Relaxed structures from a DFT study of P on Al's site in GaAlAs2 (P-4m2)

They can include metastable forms and reference structures, such as a clean host or a free molecule. Learned potentials proposed many of the starting structures, and made any amorphous part.

A periodic cell (Al11As24Ga12P, charge +2), relaxed in r2SCAN:
48
Lattice="-4.0142 -8.0284 -5.6691 4.0142 -8.0284 5.6691 -8.0284 4.0142 5.6691" pbc="T T T"
Al -6.029 -6.007 -2.759
P -2.014 -6.022 -2.838
As -2.019 -7.965 -1.464
As -2.017 -4.081 -1.47
As -1.991 -12.023 -1.4
As -6.041 -8.048 -1.436
As -6.062 -3.977 -1.401
Ga -4.012 -12.03 -0.006
Ga -4.071 -7.986 0.002
Ga -8.089 -4.058 0.007
Ga -4.07 -4.061 0.004
As -3.983 -10.014 1.388
As -0.017 -9.995 1.41
As -8.031 -6.041 1.419
As -4.022 -6.023 1.444
As -4.043 -2.03 1.388
As -0.049 -2.049 1.387
As 0.05 -14.042 1.457
As -0.01 -6.031 1.471
As -8.097 -2.002 1.453
Al -6.001 -10.016 2.799
Al -2.014 -10.013 2.84
Al -10.056 -6.039 2.774
Al -6.035 -6.014 2.839
Al -2.044 -2.031 2.829
Al -2.03 -6.033 2.875
Al -6.021 -2.023 2.875
As -6.016 -12.025 4.206
As -6.019 -8.028 4.224
As -2.003 -4.015 4.249
As -6 0.001 4.23
As -2.018 -8.046 4.287
As 2.015 -8.042 4.274
As -5.999 -4.023 4.252
Ga -7.984 -7.974 5.664
Ga -4.057 -7.974 5.669
Ga 0.001 -8.026 5.683
Ga -7.982 -3.958 5.667
Ga -3.993 -4.002 5.677
Ga -7.98 -0.072 5.664
Ga -4.016 -0.02 5.676
Ga -7.984 3.972 5.657
As -3.975 -6.004 7.097
As 0.056 -6.009 7.077
As -4.012 -2.009 7.098
Al -6.003 -5.998 8.447
Al -1.958 -6.021 8.494
Al -6 -2.006 8.527

A periodic cell (Al11As24Ga12P), relaxed in r2SCAN:
48
Lattice="-4.0142 -8.0284 -5.6691 4.0142 -8.0284 5.6691 -8.0284 4.0142 5.6691" pbc="T T T"
Al -5.981 -6.024 -2.779
As -2.026 -4.143 -1.516
As -1.988 -12.069 -1.408
As -2.013 -8.062 -1.404
As -6.044 -8.034 -1.406
As -5.964 -4.002 -1.434
Ga -7.979 -4.037 -0.055
Ga -3.996 -12.018 0.008
Ga -4.058 -7.951 0.023
Ga -0.112 -3.967 -0.037
Ga -3.925 -3.946 -0.032
As 0.035 -14.071 1.405
As -3.993 -9.993 1.409
As 0.014 -9.995 1.421
As -8.024 -6.019 1.413
As -4.01 -5.959 1.429
As -0.017 -5.972 1.433
As -8.058 -2.039 1.414
As -4.058 -1.977 1.448
As -0.035 -2.011 1.439
P -10.037 -3.122 2.091
Al -6.009 -10.024 2.825
Al -1.995 -10.024 2.838
Al -10.044 -6.044 2.814
Al -6.021 -5.996 2.821
Al 1.995 -6.036 2.841
Al -2.034 -2.01 2.85
Al 2.007 -10.092 2.914
Al -2.017 -6.031 2.863
Al -6.043 -1.993 2.903
As -6.004 -12.03 4.23
As -6.009 -8.007 4.227
As 1.974 -8.04 4.238
As -2.02 -8.039 4.293
As -6.012 -4.013 4.261
As -2.001 -4.016 4.268
As -6.056 0.023 4.276
Ga -7.985 -7.969 5.666
Ga -4.056 -7.976 5.698
Ga 0.006 -8.005 5.703
Ga -7.988 -3.952 5.699
Ga -4.004 -4.007 5.694
Ga -4.043 -0.001 5.68
As -4.013 -5.998 7.128
As 0.053 -5.992 7.107
As -4.017 -2.001 7.105
Al -1.976 -6.02 8.508
Ga -4.036 -4.045 11.304

A periodic cell (Al11As24Ga12P, charge -2), relaxed in r2SCAN:
48
Lattice="-4.0142 -8.0284 -5.6691 4.0142 -8.0284 5.6691 -8.0284 4.0142 5.6691" pbc="T T T"
Al -5.963 -6.072 -2.923
Al -2.091 -9.984 -2.726
As -2.155 -7.919 -1.499
As -1.916 -3.984 -1.493
As -2.059 -12.071 -1.447
As -6.052 -8.043 -1.417
As -6.081 -4.086 -1.446
Ga -0.168 -8.061 -0.088
Ga -8.154 -4.057 -0.06
Ga -4.025 -8.217 -0.02
Ga -8.003 -7.944 0.035
Ga -4.034 -4.142 -0.049
Ga -0.096 -15.967 0.083
Ga -0.09 -12.16 0.064
As -7.963 -1.929 1.191
As -0.037 -6.016 1.342
As -0.059 -10.064 1.384
As -4.073 -6.131 1.395
As -4.073 -2.084 1.405
As 0.162 -14.057 1.546
As -4.1 -10.152 1.486
As -8.105 -5.973 1.478
As -0.036 -1.957 1.462
Al -2.042 -10.1 2.823
Al -6.063 -5.983 2.82
Al -2.034 -6.016 2.76
Al 1.931 -6.036 2.812
Al -2.063 -2.01 2.825
Al -6.101 -10.054 2.863
Al -6.146 -1.904 2.883
P -8.631 -1.666 3.328
As -6.17 -12.075 4.229
As 1.964 -8.059 4.217
As -6.128 -8.002 4.217
As -2.016 -8.031 4.157
As -6.093 -3.984 4.234
As -2.054 -4.034 4.222
As -5.957 0.088 4.287
Ga -4.054 -7.936 5.521
Ga -0.041 -8.099 5.65
Ga -4.072 -3.977 5.637
Ga -0.039 -4.086 5.662
Ga -7.987 0.095 5.682
As -4.041 -6.005 7.033
As -0.028 -6.091 7.077
As -4.066 -1.981 7.08
Al -6.057 -6.01 8.424
Al -2.041 -6.018 8.477

A periodic cell (Al11As24Ga12P, charge -2, atomic moments summing to 1 μB), relaxed in r2SCAN:
48
Lattice="-4.0142 -8.0284 -5.6691 4.0142 -8.0284 5.6691 -8.0284 4.0142 5.6691" pbc="T T T"
Al -5.949 -6.043 -2.945
Al -2.055 -9.983 -2.81
As -2.048 -12.03 -1.453
As -2.026 -7.951 -1.477
As -6.04 -4.067 -1.478
As -6.052 -8.002 -1.427
As -2.055 -4.049 -1.424
Ga -8.097 -4.104 -0.146
Ga -0.069 -8.089 -0.013
Ga -4.017 -8.039 -0.028
Ga -4.053 -3.95 0.025
Ga -0.067 -3.933 -0.004
Ga -0.095 -15.966 0.059
Ga -0.086 -12.152 0.063
As -7.848 -2.02 1.082
As -4.071 -10.051 1.429
As -0.044 -10.085 1.424
As -8.081 -6 1.417
As -4.06 -6.013 1.402
As -0.026 -6.013 1.36
As -0.046 -1.957 1.447
As 0.165 -14.065 1.521
As -4.123 -1.98 1.523
Al -2.048 -10.062 2.826
Al -6.077 -10.049 2.833
Al -6.061 -6.008 2.811
Al -2.023 -6 2.777
Al 1.941 -6.027 2.826
Al -2.056 -1.982 2.841
Al 1.949 -10.084 2.862
Al -6.223 -1.985 2.94
P -8.725 -1.964 3.185
As -6.151 -12.072 4.208
As -6.138 -8.016 4.203
As -2.023 -8.006 4.18
As 1.951 -8.046 4.226
As -2.044 -4.013 4.233
As -6.047 -4.049 4.266
As -6.052 0.061 4.278
Ga -4.081 -7.966 5.53
Ga -0.047 -8.058 5.683
Ga -4.05 -4.043 5.67
Ga -0.031 -4.024 5.657
Ga -4.037 0.026 5.667
As -4.074 -6.059 7.081
As -0.027 -6.03 7.079
As -4.064 -2.012 7.074
Al -2.049 -6.033 8.473

A periodic cell (Al11As24Ga12P, charge -4), relaxed in r2SCAN:
48
Lattice="-4.0142 -8.0284 -5.6691 4.0142 -8.0284 5.6691 -8.0284 4.0142 5.6691" pbc="T T T"
Al -5.91 -5.962 -2.949
P -2.083 -7.561 -2.828
As -2.034 -11.926 -1.589
As -2.018 -4.293 -1.644
As -5.935 -7.984 -1.492
As -6.008 -3.993 -1.447
As -2 -8.604 -0.81
Ga -3.973 -11.981 -0.057
Ga -7.959 -8.012 -0.083
Ga -3.9 -3.943 -0.125
Ga -0.1 -12.04 -0.046
Ga -0.059 -15.944 0.095
Ga -7.99 -3.921 0.062
Ga -4.074 -7.982 0.184
Ga 0.064 -7.998 0.2
As -7.999 -6.039 1.349
As -0.078 -2.053 1.289
As 0.159 -13.932 1.45
As 0.048 -5.885 1.394
As -4.039 -1.973 1.392
As -4.082 -10.068 1.529
As 0.088 -10.073 1.492
As -4.055 -5.874 1.453
As -8.241 -1.969 1.515
Al -10.095 -5.824 2.627
Al -6.128 -1.971 2.718
Al -1.965 -10.012 2.821
Al -1.976 -5.94 2.767
Al -1.992 -1.971 2.772
Al 2.049 -10.162 2.937
Al -6.07 -10.045 2.925
Al -6.063 -5.99 2.858
As -1.949 -7.943 4.139
As 2.039 -8.019 4.188
As -6.082 -3.95 4.244
As -2.028 -3.961 4.228
As -6.008 0.01 4.182
As -6.047 -12.05 4.317
As -6.015 -7.988 4.258
Ga -8.144 0.019 5.488
Ga 0.033 -7.991 5.618
Ga -3.899 -8.101 5.679
Ga -4.057 -4.012 5.665
As -4.016 -6.021 7.073
As 0.021 -5.974 7.055
As -4.004 -1.987 7.061
Al -1.999 -5.973 8.482
Al -6.011 -1.966 8.502

A periodic cell (Al11As24Ga12P, charge -3, atomic moments summing to 0.5 μB), relaxed in r2SCAN:
48
Lattice="-4.0142 -8.0284 -5.6691 4.0142 -8.0284 5.6691 -8.0284 4.0142 5.6691" pbc="T T T"
Al -5.934 -5.982 -2.924
As -2.012 -11.944 -1.578
As -2.011 -4.253 -1.59
As -5.988 -7.988 -1.458
As -5.98 -4.002 -1.457
As -2.057 -8.566 -0.857
Ga -3.963 -11.987 -0.061
Ga -0.107 -3.985 -0.128
Ga -3.898 -3.93 -0.094
Ga -0.063 -16.002 0.045
Ga -0.077 -12.065 -0.021
Ga -7.971 -3.923 0.005
Ga -4.123 -7.982 0.183
Ga 0.047 -8.02 0.162
As -7.99 -6.016 1.345
As -0.057 -2.038 1.347
As 0.123 -14.022 1.44
As 0.04 -5.92 1.391
As -4.031 -1.965 1.413
As -8.141 -1.94 1.415
As -4.075 -10.064 1.514
As 0.081 -10.083 1.476
As -4.047 -5.891 1.451
Al -10.061 -5.77 2.654
Al -6.106 -1.967 2.738
Al -1.97 -10.018 2.819
Al 2.006 -5.994 2.844
Al -1.977 -5.949 2.773
P -10.018 -3.384 2.806
Al -1.998 -1.975 2.802
Al 2.042 -10.163 2.934
Al -6.068 -10.054 2.909
Al -6.056 -5.992 2.852
As -1.956 -7.952 4.153
As 2.017 -8.034 4.183
As -6.079 -3.958 4.24
As -2.018 -3.974 4.234
As -6.03 0.016 4.203
As -6.042 -12.056 4.298
As -6.029 -8.001 4.251
Ga -3.934 -8.046 5.631
Ga 0.026 -7.994 5.63
Ga -3.998 0.007 5.617
Ga -4.046 -4.012 5.662
As -4.018 -6.021 7.074
As 0.02 -5.976 7.053
As -4.019 -1.997 7.074
Al -1.997 -5.983 8.48

A periodic cell (Al11As24Ga12P, charge -1, atomic moments summing to 0.5 μB), relaxed in r2SCAN:
48
Lattice="-4.0142 -8.0284 -5.6691 4.0142 -8.0284 5.6691 -8.0284 4.0142 5.6691" pbc="T T T"
Al -5.982 -6.045 -2.939
Al -2.059 -10.015 -2.808
As -2.051 -12.052 -1.454
As -6.089 -4.059 -1.454
As -1.943 -3.99 -1.462
As -6.059 -8.023 -1.449
As -2.071 -8.015 -1.437
Ga -8.136 -4.042 -0.051
Ga -4.055 -8.1 -0.019
Ga -0.085 -8.088 -0.013
Ga -8.033 -7.99 -0.005
Ga -4.061 -4.093 -0.048
Ga -0.094 -15.956 0.065
Ga -0.092 -12.164 0.053
As -7.982 -1.923 1.259
As -4.075 -10.088 1.432
As -0.051 -10.093 1.404
As -4.058 -6.071 1.399
As -8.083 -5.995 1.427
As -0.028 -6.026 1.367
As -4.052 -2.061 1.398
As -0.029 -1.953 1.437
As 0.138 -14.054 1.533
Al -2.048 -10.07 2.821
Al -6.076 -10.04 2.838
Al -6.063 -6.003 2.814
Al -2.026 -6.016 2.785
Al 1.946 -6.037 2.823
Al -2.044 -2.006 2.818
Al -6.114 -1.969 2.862
P -8.835 -1.862 3.405
As -6.141 -12.049 4.232
As 1.96 -8.064 4.218
As -6.125 -8.009 4.218
As -2.032 -8.03 4.188
As -6.076 -4.014 4.237
As -2.045 -4.02 4.217
As -6.012 0.056 4.246
Ga -4.075 -7.931 5.549
Ga -4.053 -3.981 5.637
Ga -0.032 -4.047 5.645
Ga -0.043 -8.069 5.653
Ga -8.005 0.072 5.693
As -4.041 -5.996 7.044
As -0.036 -6.053 7.066
As -4.062 -1.988 7.076
Al -6.054 -6.019 8.43
Al -2.036 -6.004 8.477

A periodic cell (Al11As24Ga12P, charge +1, atomic moments summing to 0.5 μB), relaxed in r2SCAN:
48
Lattice="-4.0142 -8.0284 -5.6691 4.0142 -8.0284 5.6691 -8.0284 4.0142 5.6691" pbc="T T T"
Al -6.014 -6.013 -2.793
P -2.001 -6.018 -2.82
As -1.993 -12.047 -1.404
As -6.033 -8.036 -1.429
As -2.021 -8.049 -1.44
As -6.042 -3.994 -1.413
As -2.024 -3.987 -1.433
Ga -4.011 -12.036 -0.003
Ga -4.046 -8.017 0.004
Ga -8.064 -4.051 -0.001
Ga -4.049 -4.023 0.008
As 0.033 -14.048 1.432
As -4.001 -10.029 1.412
As -0.011 -10.016 1.423
As -8.033 -6.038 1.422
As -4.014 -6.021 1.422
As -0.003 -6.025 1.435
As -8.052 -2.01 1.412
As -4.038 -2.012 1.417
As -0.024 -2.021 1.416
Al -6.015 -10.027 2.819
Al -2.013 -10.021 2.843
Al -10.046 -6.051 2.807
Al -6.024 -6.015 2.828
Al -2.014 -6.023 2.845
Al -2.029 -2.017 2.838
Al -6.033 -2.012 2.865
As -6.02 -12.04 4.22
As -6.02 -8.024 4.227
As -6.014 -4.022 4.247
As -2.003 -4.017 4.245
As -6.022 0.007 4.241
As -2.011 -8.028 4.262
As 2.014 -8.024 4.266
Ga -7.995 -7.996 5.67
Ga -4.038 -7.993 5.66
Ga 0 -8.029 5.678
Ga -8.011 -3.992 5.665
Ga -4.003 -4.01 5.669
Ga -8.013 -0.023 5.671
Ga -4.019 -0.012 5.669
Ga -7.998 3.986 5.661
As -3.997 -6.012 7.091
As 0.035 -6.015 7.083
As -4.013 -2.01 7.09
Al -6.014 -5.989 8.476
Al -1.98 -6.024 8.492
Al -6.008 -2.007 8.515

A periodic cell (Al11As24Ga12P), relaxed in r2SCAN:
48
Lattice="-4.0142 -8.0284 -5.6691 4.0142 -8.0284 5.6691 -8.0284 4.0142 5.6691" pbc="T T T"
Al -5.955 -6.022 -2.82
As -1.956 -12.072 -1.409
As -2.01 -8.125 -1.413
As -5.99 -8.03 -1.422
As -5.989 -4.011 -1.428
As -2.002 -3.904 -1.409
Ga -3.973 -12.047 0
Ga -3.999 -8.056 0.019
Ga -8.005 -8.028 -0.012
Ga -11.981 -4.029 0.002
Ga -8.007 -4.036 -0.016
Ga -3.998 -3.998 0.007
As -7.969 -1.999 1.347
As 0.078 -14.051 1.425
As -3.986 -10.054 1.442
As 0.033 -10.034 1.431
As -8.001 -6.029 1.419
As -3.971 -6.022 1.405
As 0.044 -6.016 1.391
As -3.995 -2.001 1.441
As 0.037 -2.002 1.44
Al -5.998 -10.041 2.835
Al -1.972 -10.028 2.844
Al -9.999 -6.065 2.838
Al -5.983 -6.014 2.815
Al -1.955 -6.007 2.811
Al -6.012 -1.999 2.841
Al -1.975 -2.006 2.842
P -9.959 -1.996 2.87
As -5.992 -12.055 4.227
As -5.985 -8.021 4.221
As -1.953 -8.006 4.227
As -6 -4.016 4.234
As -1.967 -4.016 4.239
As -6.006 0.012 4.24
As 2.061 -8.007 4.255
Ga -3.972 -8.003 5.625
Ga -7.963 -8.018 5.677
Ga 0.046 -8.036 5.668
Ga -8.013 -4.025 5.654
Ga -3.982 -4.015 5.653
Ga -8.009 0.022 5.666
As -3.978 -6.02 7.076
As 0.062 -6.028 7.089
As -3.98 -2.009 7.075
Al -5.984 -5.977 8.493
Al -1.963 -6.025 8.482
Al -5.98 -2.008 8.5

A periodic cell (Al11As24Ga12P, charge -1, atomic moments summing to 0.5 μB), relaxed in r2SCAN:
48
Lattice="-4.0142 -8.0284 -5.6691 4.0142 -8.0284 5.6691 -8.0284 4.0142 5.6691" pbc="T T T"
Al -5.898 -6.047 -2.824
P -2.919 -6.056 -2.27
As -1.925 -12.075 -1.47
As -5.971 -8.082 -1.457
As -2.013 -8.145 -1.476
As -5.959 -4.018 -1.46
As -1.981 -3.908 -1.461
Ga -3.93 -12.091 -0.018
Ga -3.98 -8.105 -0.014
Ga -3.961 -3.989 -0.035
Ga -7.947 -3.943 0.002
As -0.008 -14.08 1.291
As 0.057 -10.034 1.348
As -7.96 -6.043 1.338
As 0.054 -6.031 1.347
As -3.965 -10.095 1.414
As -3.944 -6.046 1.355
As -3.98 -2.005 1.405
As 0.04 -2.034 1.379
As -8.141 -2.02 1.47
Al -9.967 -6.083 2.739
Al -6.055 -2.012 2.715
Al -5.982 -10.077 2.801
Al -1.935 -10.061 2.795
Al -5.958 -6.051 2.767
Al -1.947 -6.05 2.782
Al -1.967 -2.033 2.797
As -5.942 -12.084 4.199
As -5.915 -8.051 4.177
As -1.919 -8.051 4.191
As 2.077 -8.034 4.189
As -5.967 -4.023 4.153
As -1.921 -4.041 4.194
As -5.982 -0.025 4.176
Ga -7.905 -8.014 5.591
Ga 0.079 -8.045 5.637
Ga -7.976 -4.013 5.571
Ga -3.955 -4.034 5.587
Ga -7.982 -0.002 5.593
Ga -3.974 -0.031 5.601
Ga -7.939 3.949 5.591
Ga -3.911 -8.135 5.66
As -3.943 -6.04 7
As -3.961 -2.036 7.03
As 0.086 -6.057 7.079
Al -5.946 -5.994 8.408
Al -1.955 -6.041 8.441
Al -5.96 -2.024 8.449

A periodic cell (Al23As48Ga24P, charge +2), relaxed in r2SCAN:
96
Lattice="8.0284 0 -11.3381 4.0142 12.0426 -5.6691 8.0284 4.0142 11.3381" pbc="T T T"
As 10.024 8.03 -12.765
As 10.015 12.031 -12.76
As 14.055 12.106 -12.788
Ga 8.057 4.064 -11.361
Ga 12.034 8.043 -11.365
Ga 11.985 12.084 -11.326
As 8.092 2.009 -9.884
As 8.011 6.034 -9.926
As 12.064 6.042 -9.923
As 8.026 10.034 -9.924
As 12.05 10.05 -9.939
As 16.067 14.056 -9.883
Al 10.036 6.026 -8.572
P 10.034 2.006 -8.505
Al 10.026 10.032 -8.51
Al 14.044 10.047 -8.51
Al 14.049 14.05 -8.481
Al 6.015 2.008 -8.448
As 5.999 4.028 -7.092
As 10.037 3.954 -7.123
As 6.008 8.026 -7.097
As 10.042 7.995 -7.097
As 14.05 8.039 -7.102
As 6.015 12.04 -7.116
As 10.027 12.044 -7.064
As 14.04 12.041 -7.088
Ga 7.967 3.975 -5.659
Ga 12.099 3.978 -5.656
Ga 8.018 8.007 -5.696
Ga 12.052 8.023 -5.68
Ga 4.045 11.991 -5.681
Ga 7.987 11.981 -5.685
Ga 12.045 12.029 -5.654
Ga 16.043 12.037 -5.666
As 4.004 2.008 -4.26
As 4.012 6.018 -4.254
As 8.038 6.003 -4.266
As 12.024 6.008 -4.27
As 3.992 10.017 -4.254
As 8.042 10.007 -4.253
As 16.052 10.031 -4.252
As 11.991 14.05 -4.257
As 8.017 2.009 -4.216
As 12.051 10.016 -4.242
As 16.03 14.043 -4.248
Al 14.049 6.009 -2.851
Al 6.016 10.029 -2.899
Al 18.058 10.052 -2.854
Al 5.987 2.006 -2.821
Al 6.012 6.025 -2.841
Al 10.035 6.008 -2.837
Al 10.05 10.017 -2.837
Al 14.061 10.023 -2.826
Al 10.036 14.05 -2.775
Al 14.016 14.048 -2.841
Al 18.037 14.042 -2.842
As 2.003 4.019 -1.448
As 6.017 4.01 -1.399
As 10.039 4.015 -1.417
As 14.052 4.035 -1.396
As 10.046 8.016 -1.43
As 14.05 8 -1.412
As 6.03 8.06 -1.426
As 10.054 12.026 -1.425
As 14.037 12.041 -1.434
Ga 8.035 4.024 0.006
Ga 12.039 4.007 0.014
Ga 3.978 4.072 -0.019
Ga 8.042 8.025 -0.012
Ga 12.043 8.029 0.004
Ga 12.057 12.042 0.01
Ga 8.09 12.084 0.015
Ga 16.041 12.057 -0.02
As 3.95 2.007 1.45
As 8.048 6.029 1.42
As 12.082 6.021 1.416
As 8.002 10.046 1.388
As 12.031 10.035 1.415
As 12.041 14.053 1.416
Al 6.045 6.039 2.831
Al 10.06 6.027 2.834
Al 14.03 10.042 2.825
Al 10.018 10.051 2.814
Al 14.046 14.034 2.818
Al 10.064 14.057 2.861
As 6.037 4.032 4.245
As 10.028 4.014 4.233
As 10.018 8.042 4.227
As 10.016 12.041 4.246
Ga 8.046 4.019 5.674
Ga 12.016 4.011 5.669
Ga 8.023 8.035 5.66
Ga 12.009 8.033 5.663
Ga 12.026 12.023 5.651
As 8.021 6.027 7.079
Al 10.026 6.023 8.481

A periodic cell (Al23As48Ga24P), relaxed in r2SCAN:
96
Lattice="8.0284 0 -11.3381 4.0142 12.0426 -5.6691 8.0284 4.0142 11.3381" pbc="T T T"
As 10.035 8.036 -12.756
As 10.018 12.036 -12.754
As 14.043 12.036 -12.743
Ga 8.08 4.07 -11.317
Ga 8.033 8.025 -11.327
Ga 12.05 8.032 -11.345
Ga 11.995 12.121 -11.315
As 12.062 10.062 -9.95
As 8.052 1.977 -9.929
As 8.062 6.041 -9.873
As 12.02 6.052 -9.878
As 8.031 10.036 -9.916
As 16.041 14.118 -9.929
Al 6.029 6.024 -8.497
Al 10.055 10.037 -8.527
Al 14.046 10.055 -8.504
Al 6.045 2.022 -8.439
Al 10.043 5.963 -8.391
As 10.037 3.845 -7.222
As 6.06 4.037 -7.063
As 6.029 8.032 -7.083
As 10.042 8.05 -7.094
As 14.041 8.046 -7.094
As 6.019 12.037 -7.104
As 10.077 12.046 -7.13
As 14.046 12.061 -7.087
Ga 4.023 4.021 -5.683
Ga 8.151 4.081 -5.727
Ga 11.919 4.083 -5.722
Ga 8.045 8.028 -5.66
Ga 12.033 8.046 -5.66
Ga 8.069 12.013 -5.729
Ga 12.046 12.054 -5.658
Ga 16.052 12.052 -5.67
As 4.012 2.017 -4.251
As 8.029 2.085 -4.252
As 4.018 6.017 -4.25
As 3.988 10.026 -4.266
As 8.044 10.038 -4.256
As 8.024 6.033 -4.228
As 12.04 6.05 -4.234
As 12.055 10.048 -4.231
As 16.057 10.044 -4.247
As 11.991 14.066 -4.237
As 16.034 14.058 -4.244
Al 6.014 10.039 -2.872
Al 6.025 2.027 -2.841
Al 10.031 2.024 -2.834
Al 6.017 6.013 -2.822
Al 10.033 6.046 -2.828
Al 14.045 6.037 -2.836
Al 10.04 10.035 -2.835
Al 14.063 10.037 -2.816
Al 18.067 10.056 -2.846
Al 18.05 14.045 -2.842
Al 14.02 14.058 -2.832
As 14.009 4.012 -1.457
As 2.007 4.026 -1.444
As 5.986 4.006 -1.385
As 10.021 4.033 -1.415
As 6.019 8.032 -1.436
As 10.047 8.043 -1.404
As 14.077 8.025 -1.385
As 10.047 12.042 -1.413
As 14.056 12.051 -1.416
Ga 8.015 4.034 0.007
Ga 12.03 4.021 0
Ga 3.958 4.07 0.028
Ga 8.022 8.044 -0.01
Ga 12.054 8.042 0.017
Ga 8.065 12.117 0.018
Ga 12.056 12.051 0.011
As 3.991 1.976 1.409
As 8.041 6.043 1.426
As 12.09 6.028 1.431
As 12.046 10.049 1.434
As 8.009 10.067 1.398
As 12.038 14.062 1.42
P 2.006 0.906 2.097
Al 6.027 6.032 2.834
Al 10.058 6.032 2.833
Al 10.022 10.05 2.823
Al 14.048 14.044 2.829
Al 10.015 14.051 2.812
Al 5.995 2.029 2.902
As 10.024 4.025 4.248
As 10.033 8.042 4.24
As 10.027 12.051 4.239
As 5.979 4.048 4.274
Ga 12 16.026 5.615
Ga 8.006 4.027 5.662
Ga 12.024 4.015 5.677
Ga 8.021 8.041 5.662
Ga 12.036 12.031 5.658
As 8.023 6.033 7.087
Al 10.031 6.015 8.494

A periodic cell (Al23As48Ga24P, charge -2), relaxed in r2SCAN:
96
Lattice="8.0284 0 -11.3381 4.0142 12.0426 -5.6691 8.0284 4.0142 11.3381" pbc="T T T"
Al 10.041 10.045 -14.169
As 10.043 8.033 -12.753
As 10.045 12.048 -12.763
As 13.948 12.135 -12.848
Ga 12.077 11.896 -11.364
Ga 7.989 0.101 -11.258
Ga 8.003 3.903 -11.26
Ga 8.027 8.017 -11.333
Ga 12.064 8.007 -11.328
Ga 8.065 12.038 -11.342
As 8.027 6.002 -9.925
As 12.083 6.006 -9.913
As 8.022 10.03 -9.908
As 12.006 9.97 -9.851
As 16.047 14.04 -9.94
As 8.238 2.004 -9.773
Al 6.115 1.982 -8.591
Al 6.028 6.006 -8.496
Al 10.056 6.037 -8.55
Al 10.01 10.007 -8.463
Al 14.032 10.037 -8.482
As 6.02 3.973 -7.121
As 10.177 4.041 -7.137
As 6.007 8.018 -7.086
As 10.014 8 -7.064
As 14.045 8.041 -7.064
As 5.934 12.014 -7.12
As 9.982 12.027 -7.067
As 14.014 12.061 -7.084
Ga 8.063 3.864 -5.74
Ga 4.028 4.007 -5.678
Ga 7.913 11.969 -5.692
Ga 16.031 12.057 -5.675
Ga 12.125 4.083 -5.61
Ga 8.005 7.995 -5.647
Ga 12.029 8.037 -5.649
Ga 11.999 12.082 -5.646
As 8.016 1.901 -4.261
As 8.051 5.936 -4.311
As 4.016 6.021 -4.254
As 4.017 2.003 -4.242
As 12.048 6.069 -4.179
As 4.01 10.049 -4.25
As 7.972 10 -4.218
As 12.021 10.056 -4.245
As 16.046 10.054 -4.246
As 11.987 14.061 -4.179
As 16.049 14.055 -4.24
Al 10.024 2.009 -2.86
Al 6.056 5.998 -2.876
Al 2.034 2.019 -2.795
Al 6.029 1.973 -2.842
Al 10.007 6.024 -2.824
Al 14.057 6.046 -2.789
Al 14.034 10.043 -2.831
Al 18.058 10.044 -2.837
Al 5.972 10.063 -2.75
Al 10.005 10.059 -2.838
Al 14.035 14.061 -2.835
As 6.051 4.005 -1.466
As 1.972 4.042 -1.417
As 10.01 4.008 -1.421
As 14.044 4.015 -1.416
As 6.026 7.986 -1.437
As 10.009 8.043 -1.422
As 14.053 8.056 -1.4
As 9.99 12.056 -1.422
As 14.041 12.05 -1.418
Ga 4.026 4.086 -0.095
Ga 7.895 12.02 -0.077
Ga 8.015 3.99 0.024
Ga 12.028 4.018 -0.011
Ga 8.008 8.037 0.014
Ga 12.028 8.02 -0.004
Ga 12.005 12.035 -0.019
As 4.107 2.048 1.222
As 8.035 6.022 1.423
As 12.051 6.015 1.426
As 8.004 10.049 1.434
As 12.039 10.034 1.427
As 12.028 14.042 1.411
Al 10.046 6.017 2.838
Al 10.017 10.033 2.831
Al 14.021 14.031 2.821
Al 10.012 14.059 2.822
Al 5.903 2.117 2.94
Al 6.051 6.034 2.865
P 3.448 2.344 3.343
As 10.015 12.046 4.239
As 10.072 4.018 4.263
As 6.132 4.101 4.343
As 10.03 8.027 4.255
Ga 8.109 4.066 5.73
Ga 8.028 8.028 5.692
Ga 12.022 12.062 5.674
As 8.056 6.057 7.157
